Relaxed structures from a DFT study of interstitial H near the interface of orthorhombic Hf0.5Zr0.5O2(100) on amorphous SiO2

They can include metastable forms and reference structures, such as a clean host or a free molecule. Learned potentials proposed many of the starting structures, and made any amorphous part.

A periodic cell (HHf50O348Si74Zr50, charge -1), relaxed in HSE06:
523
Lattice="11.3553 11.343 0 -11.2586 11.343 0 0 0 25.8547" pbc="T T T"
O -0.136 10.294 0.021
O -1.573 19.33 0.024
O -0.058 21.6 0.06
O 2.856 5.986 0.231
O -6.338 7.656 0.238
O -4.034 8.87 0.237
O -4.493 12.393 0.198
O 6.777 12.414 0.171
O 2.938 17.355 0.157
O 4.921 7.649 0.3
O 7.243 8.848 0.269
O -1.935 13.242 0.284
O 9.35 13.217 0.28
O 0.4 18.137 0.32
O 0.305 6.781 0.35
O -8.856 10.93 0.382
O 2.422 10.931 0.378
O -6.364 15.474 0.422
O 4.969 15.507 0.393
Hf 1.053 4.949 0.943
Zr -2.2 4.124 0.959
Zr -8.843 13.186 0.954
Zr 2.473 13.179 0.973
Zr -2.141 15.472 0.957
Hf 1.157 16.329 0.965
Hf -7.744 9.313 1.074
Zr -0.043 8.633 1.162
Hf 3.538 9.339 1.153
Zr 0.032 19.942 1.215
Zr 4.647 5.822 1.338
Zr -4.457 10.676 1.313
Zr 6.83 10.701 1.287
Zr 4.703 17.198 1.308
Hf -3.094 7.41 1.382
Hf -0.781 11.969 1.448
Hf 10.508 11.959 1.449
Hf -5.343 14.12 1.378
Hf 5.963 14.151 1.365
Hf -3.035 18.744 1.411
O -0.405 3.639 1.804
O -2.483 10.755 1.76
O 8.786 10.754 1.754
O -7.013 12.948 1.777
O 4.308 12.996 1.778
O -0.346 15.069 1.847
O -4.709 6.226 1.882
O -4.67 17.547 1.872
O 1.907 19.813 1.887
O 1.784 8.485 1.971
O 2.041 3.429 2.424
O -6.005 10.099 2.401
O 5.334 10.094 2.411
O -3.559 14.659 2.433
O 7.74 14.686 2.434
O 2.069 14.774 2.437
O 0.938 1.101 2.46
O -1.44 7.954 2.512
O 0.987 12.475 2.457
O -2.398 5.628 2.575
O -2.37 16.96 2.589
O 3.236 16.953 2.642
O -1.353 19.277 2.567
O -7.152 7.928 2.665
O 4.067 7.998 2.745
O -0.219 10.238 2.694
O 6.526 12.387 2.75
O -0.239 21.585 2.699
O 3.28 5.647 2.771
O -4.779 12.359 2.765
O 0.73 5.971 2.893
O -3.834 8.752 2.93
O 3.037 10.837 2.94
O 0.752 17.506 2.937
O 7.496 8.687 2.963
O -8.299 10.747 3.032
O -5.961 15.371 3.007
O 5.346 15.439 2.983
O -1.516 1.628 3.117
O -1.456 12.984 3.11
Zr 0.261 2.87 3.616
Zr 2.29 7.317 3.63
Zr -6.676 11.857 3.614
Zr 4.66 11.88 3.637
Zr 0.312 14.219 3.617
Zr 2.47 18.689 3.621
Zr -4.219 5.14 3.655
Zr -2.004 9.707 3.707
Zr 9.251 9.701 3.733
Zr -4.19 16.454 3.662
Hf -0.961 6.355 4.003
Hf -5.653 8.606 3.966
Hf 5.648 8.569 3.975
Hf -10.06 10.897 3.986
Hf 1.329 10.94 4.004
Hf -3.297 13.156 4.033
Hf 8.002 13.162 4.031
Hf 3.493 15.458 4.012
Hf -0.953 17.653 4.022
Hf 3.427 4.096 4.054
H 0.254 7.911 4.106
O 3.594 13.406 4.444
O -0.958 4.237 4.511
O 5.882 6.508 4.475
O -5.46 6.555 4.471
O -3.159 11.105 4.538
O 8.104 11.12 4.529
O -7.744 13.338 4.468
O -0.911 15.599 4.525
O 1.305 20.154 4.507
O 1.872 9.073 4.814
O 0.513 1.298 5.025
O 5.061 10.329 4.982
O -6.236 10.363 5.025
O 0.57 12.651 5.026
O -1.831 8.128 5.079
O -3.949 14.904 5.069
O 7.352 14.917 5.057
O 2.82 17.188 5.117
O -1.67 19.443 5.056
O 1.695 3.549 5.242
O -2.814 5.838 5.205
O 2.713 5.846 5.189
O -0.494 10.337 5.218
O 1.732 14.939 5.218
O -2.764 17.17 5.235
O -7.35 8.099 5.266
O 6.233 12.64 5.346
O -0.539 21.732 5.278
O 4.136 8.016 5.373
O -5.032 12.634 5.356
O -4.372 8.828 5.683
O 7.018 8.843 5.651
O -8.827 11.1 5.712
O 2.61 11.283 5.69
O -6.566 15.598 5.719
O 4.753 15.637 5.711
O 0.25 17.896 5.711
O 0.103 6.442 5.815
O -2.062 13.376 5.756
O 9.22 13.383 5.76
Zr 0.118 8.547 6.134
Zr -2.176 4.103 6.277
Zr 4.591 6.312 6.339
Zr -4.436 10.88 6.289
Zr 6.824 10.87 6.288
Zr -8.95 13.138 6.289
Zr 2.377 13.222 6.287
Zr -2.137 15.428 6.307
Zr 4.639 17.707 6.281
Zr 0.128 19.988 6.271
Hf 3.505 9.621 6.502
Hf -3.168 7.445 6.594
Hf -7.648 9.694 6.612
Hf -0.861 11.968 6.594
Hf 10.401 11.986 6.615
Hf -3.128 18.779 6.588
Hf 1.375 5.109 6.705
Hf -5.385 14.216 6.673
Hf 5.919 14.243 6.664
Hf 1.421 16.511 6.658
O -4.869 6.258 7.112
O -4.813 17.604 7.134
O 1.976 19.934 7.138
O -0.36 3.944 7.178
O 1.867 8.486 7.203
O -2.606 10.852 7.162
O 8.663 10.857 7.179
O -7.116 13.097 7.19
O 4.184 13.178 7.212
O -0.304 15.359 7.174
O 0.821 1.131 7.59
O -1.366 7.979 7.634
O 5.345 10.233 7.591
O 0.884 12.521 7.579
O -1.369 19.313 7.639
O 3.164 5.634 7.746
O -5.895 10.256 7.652
O -3.622 14.788 7.725
O 7.688 14.792 7.718
O 3.202 17.036 7.683
O -2.518 5.712 7.832
O -0.249 10.248 7.803
O -0.232 21.568 7.828
O -7.027 8.006 7.87
O 4.227 7.989 7.919
O 2.035 14.784 7.944
O -2.478 17.043 7.853
O 1.993 3.38 7.952
O -4.728 12.516 7.992
O 6.554 12.509 7.983
O -3.763 8.603 8.318
O 7.51 8.605 8.313
O 3.037 10.821 8.326
O 0.812 17.649 8.336
O -1.535 1.749 8.438
O 0.775 6.217 8.399
O -8.233 10.845 8.37
O -1.472 13.116 8.405
O -6 15.315 8.423
O 5.311 15.35 8.417
Zr -4.351 5.239 8.903
Zr 2.494 7.43 8.922
Zr -2.035 9.748 8.855
Zr 9.215 9.757 8.878
Zr 4.756 11.961 8.904
Zr 0.234 14.239 8.943
Zr -4.308 16.573 8.925
Zr 2.56 18.795 8.879
Zr 0.169 2.885 8.956
Zr -6.51 11.996 8.961
Hf -10.086 10.832 9.139
Hf 1.218 10.831 9.139
Hf -1.087 6.44 9.175
Hf -1.043 17.78 9.178
Hf -5.584 8.723 9.282
Hf 5.683 8.72 9.257
Hf 7.968 13.282 9.348
Hf 3.492 15.388 9.344
Hf 3.431 4.052 9.36
Hf -3.308 13.277 9.35
O -5.587 6.635 9.684
O 5.711 6.623 9.694
O 1.22 8.788 9.685
O 1.269 20.128 9.658
O -0.993 4.366 9.826
O -0.928 15.718 9.83
O -2.98 11.291 9.971
O 8.304 11.293 9.98
O -7.706 13.323 10.005
O 3.593 13.316 9.979
O 0.656 1.222 10.1
O 0.699 12.572 10.095
O -1.698 8.178 10.231
O -6.125 10.484 10.238
O 5.181 10.484 10.207
O 2.793 17.183 10.245
O -1.654 19.517 10.226
O 2.744 5.831 10.292
O -2.882 5.993 10.394
O -0.579 10.393 10.361
O -3.938 15.062 10.418
O 7.357 15.071 10.409
O -2.835 17.332 10.405
O -0.54 21.738 10.362
O -7.407 8.218 10.548
O 1.612 3.553 10.633
O 3.901 8.215 10.585
O -5.044 12.812 10.637
O 6.258 12.817 10.64
O 1.668 14.898 10.629
O -4.284 8.974 10.947
O 7.018 8.975 10.939
O 0.007 6.571 11.024
O 4.718 15.664 11.047
O 0.067 17.918 11.008
O -2.144 2.231 11.141
O -9.027 10.859 11.118
O 2.292 10.863 11.121
O -2.078 13.575 11.136
O -6.576 15.663 11.053
Zr 4.515 17.765 11.437
Zr 0.175 20.028 11.441
Zr -2.257 4.295 11.485
Zr 4.472 6.419 11.462
Zr 0.126 8.681 11.451
Zr -9.077 12.905 11.509
Zr 2.237 12.908 11.501
Zr -2.202 15.641 11.493
Zr -4.56 10.98 11.678
Zr 6.736 10.982 11.664
Hf -1.273 11.77 11.657
Hf 10.02 11.769 11.661
Hf -3.068 7.578 11.827
Hf 1.286 16.621 11.842
Hf -3.03 18.927 11.825
Hf 1.236 5.281 11.855
O -4.915 6.401 12.15
Hf -5.339 14.405 12.109
Hf 5.964 14.404 12.103
O 6.398 6.398 12.165
O 1.808 8.258 12.31
Hf -7.956 9.518 12.311
Hf 3.346 9.51 12.316
O 1.862 19.611 12.294
O -0.441 4.006 12.515
O -0.387 15.348 12.52
O 0.269 1.498 12.595
O 8.446 11.14 12.592
O -2.849 11.151 12.594
O 0.328 12.841 12.594
O 3.009 5.834 12.841
O 3.054 17.186 12.819
O -1.421 8.208 12.889
O -0.347 10.352 12.944
O -1.37 19.549 12.876
O -0.305 21.697 12.945
O -2.524 5.827 12.985
O -7.795 12.353 12.973
O 3.51 12.373 12.975
O -2.468 17.17 12.99
O -6.142 10.415 13.077
O 5.152 10.421 13.065
O -5.177 12.629 13.138
O 6.129 12.631 13.138
O -6.684 7.76 13.175
O 4.628 7.753 13.201
O -3.795 15.175 13.233
O 7.506 15.175 13.227
O 1.894 3.289 13.27
O 1.945 14.639 13.272
Si 0.282 2.882 13.403
Si 0.337 14.222 13.407
O -4.012 8.31 13.526
O 7.298 8.311 13.532
Si -5.193 7.263 13.562
Si 6.121 7.261 13.579
O -6.723 14.777 13.574
O 4.588 14.787 13.57
O 0.802 5.857 13.779
Si -6.471 11.868 13.777
Si 4.833 11.874 13.774
O 0.852 17.21 13.764
Si -0.976 9.304 14.021
Si -0.934 20.642 14.016
Si -3.492 5.179 14.135
Si -3.431 16.521 14.143
O -8.598 9.878 14.181
O 2.712 9.872 14.188
Si 2.276 6.135 14.327
Si 2.326 17.489 14.31
Si 3.167 3.522 14.379
Si 3.219 14.875 14.376
O -4.814 6.047 14.607
O -4.752 17.389 14.622
O 0.3 8.75 14.825
O 0.345 20.093 14.819
O -0.263 2.686 14.862
O -0.211 14.015 14.864
O -2.103 9.619 15.14
O 9.194 9.603 15.134
O 2.895 4.897 15.175
O 2.521 7.451 15.204
Si 1.873 8.94 15.182
O 2.95 16.257 15.16
O 2.569 18.804 15.192
Si 1.916 20.292 15.178
O -6.498 12.024 15.406
O 4.803 12.027 15.404
O -2.619 5.005 15.483
O -8.395 13.708 15.476
O 2.918 13.726 15.482
O -2.558 16.345 15.49
O -10.904 11.648 15.987
O 0.403 11.639 16.005
Si -0.242 1.782 16.195
Si -0.202 13.114 16.2
Si -7.158 13.179 16.364
Si 4.154 13.186 16.364
O -1.797 7.365 16.457
O -6.205 14.496 16.543
O 5.12 14.494 16.542
O -1.748 18.704 16.473
Si -2.091 8.954 16.631
O -1.756 12.932 16.598
O 9.561 12.942 16.597
Si -2.054 20.293 16.631
Si -1.908 5.779 16.724
O 1.787 9.551 16.702
Si -1.86 17.118 16.74
O 1.823 20.905 16.698
O -0.513 5.023 17.054
O -0.467 16.363 17.077
Si 0.586 21.845 17.148
Si 0.553 10.489 17.159
O 0.544 2.651 17.308
O 0.579 13.982 17.318
O -3.772 14.415 17.331
O 7.548 14.41 17.348
O 7.782 9.148 17.438
O -3.512 9.16 17.435
O -0.851 9.68 17.402
O -0.818 21.037 17.39
Si -5.231 14.92 17.76
Si 6.087 14.921 17.762
O -7.59 12.737 17.869
O 3.722 12.752 17.872
Si -2.568 13.51 17.863
Si 8.759 13.512 17.87
Si -0.224 3.824 18.118
O -2.686 5.575 18.11
Si -0.187 15.154 18.131
O -2.648 16.912 18.12
O -5.178 16.492 18.171
O 6.138 16.497 18.158
O -10.479 11.34 18.508
O 0.872 11.302 18.524
O -1.563 3.1 18.71
O -3.179 12.28 18.693
O 8.172 12.268 18.696
O -1.535 14.435 18.709
Si -4.226 8.92 18.898
Si 7.071 8.911 18.906
Si -3.977 5.813 19.01
O -5.71 14.079 19.05
Si -3.938 17.149 19.024
O 5.605 14.087 19.056
O 5.459 9.045 19.208
O -5.84 9.059 19.185
O 0.656 4.347 19.337
O -3.995 7.385 19.294
O 7.303 7.378 19.308
Si -7.02 13.183 19.337
Si 4.295 13.19 19.342
O 0.696 15.657 19.358
O 1.267 6.908 19.711
O 1.335 18.216 19.692
O -3.519 9.961 19.914
O 7.781 9.955 19.914
Si 0.314 10.945 19.997
Si -2.812 11.406 19.995
Si 8.503 11.39 20.004
O 0.627 20.69 20.023
Si 0.364 22.264 19.982
O 0.549 9.373 20.135
O -1.24 11.239 20.098
O -6.571 11.871 20.137
O 4.741 11.87 20.131
O 10.069 11.194 20.155
O -3.845 5.069 20.429
Si 1.168 5.437 20.38
O -8.214 8.697 20.413
O 3.081 8.725 20.425
O -7.98 13.997 20.375
O 3.349 14.001 20.394
O -3.81 16.416 20.45
Si 1.205 16.761 20.388
Si 1.55 8.231 20.604
Si -6.611 8.786 20.61
Si 4.684 8.789 20.634
Si 1.603 19.557 20.561
O 2.646 5.094 20.895
O 2.67 16.418 20.934
O -10.254 11.728 21.149
O 1.023 11.8 21.148
O -6.185 15.673 21.226
O 5.125 15.708 21.226
O -3.267 12.229 21.282
O 8.026 12.223 21.275
Si 3.555 3.89 21.421
O -6.095 7.447 21.359
O 5.164 7.446 21.402
Si 3.617 15.238 21.443
O 0.218 5.503 21.693
O -6.247 9.936 21.694
O 5.059 9.944 21.708
Si -6.577 11.503 21.717
Si 4.725 11.512 21.714
Si -4.692 15.956 21.721
Si 6.63 15.964 21.705
O 0.232 16.868 21.68
O 1.098 7.917 22.129
O 1.098 19.292 22.08
O -4.037 14.599 22.278
O 7.27 14.601 22.26
O -7.995 11.756 22.384
O 3.299 11.769 22.364
Si -4.02 13.003 22.446
Si 7.279 13.006 22.435
O -5.511 12.395 22.537
O 5.783 12.411 22.535
Si -9.569 11.965 22.577
Si 1.731 12.009 22.57
O -4.796 5.775 22.84
Si 0.503 17.977 22.839
Si 0.471 6.604 22.863
Si -5.828 7.027 22.903
Si 5.434 7.014 22.944
O -4.796 17.103 22.861
O 3.328 3.653 23.01
O 3.419 14.996 23.036
O 1.374 2.099 23.152
O 1.435 13.484 23.162
O 4.069 6.678 23.724
O -0.902 6.756 23.687
O -10.074 10.898 23.694
O 1.223 10.933 23.677
O 4.153 18.025 23.658
O -0.85 18.121 23.699
O -5.132 8.231 23.754
O 6.137 8.207 23.801
O -3.182 12.738 23.805
O 8.119 12.741 23.793
O 1.609 6.208 23.921
O 1.679 17.586 23.854
Si 2.483 2.829 24.128
Si 2.549 14.191 24.149
Si 2.811 6.941 24.748
Si 2.894 18.299 24.673
O -7.961 13.072 24.963
O 3.341 13.069 24.975
O 2.743 19.825 25.167
Si -1.128 6.448 25.28
O 2.622 8.458 25.258
Si -5.425 8.695 25.257
Si 5.843 8.671 25.306
Si -10.166 11.093 25.281
Si 1.13 11.123 25.263
Si -3.322 13.243 25.309
Si 7.972 13.245 25.296
Si -1.059 17.793 25.291
O 1.853 3.565 25.476
O -0.644 4.798 25.526
O 1.928 14.93 25.503
O -0.565 16.153 25.543
O 7.498 14.75 25.65
O -6.094 10.113 25.651
O 5.173 10.096 25.676
O -3.818 14.742 25.66
O 0.59 1.216 25.792
O -2.671 5.904 25.827
O -1.636 8 25.829
O 0.639 12.586 25.79
O -2.608 17.241 25.831
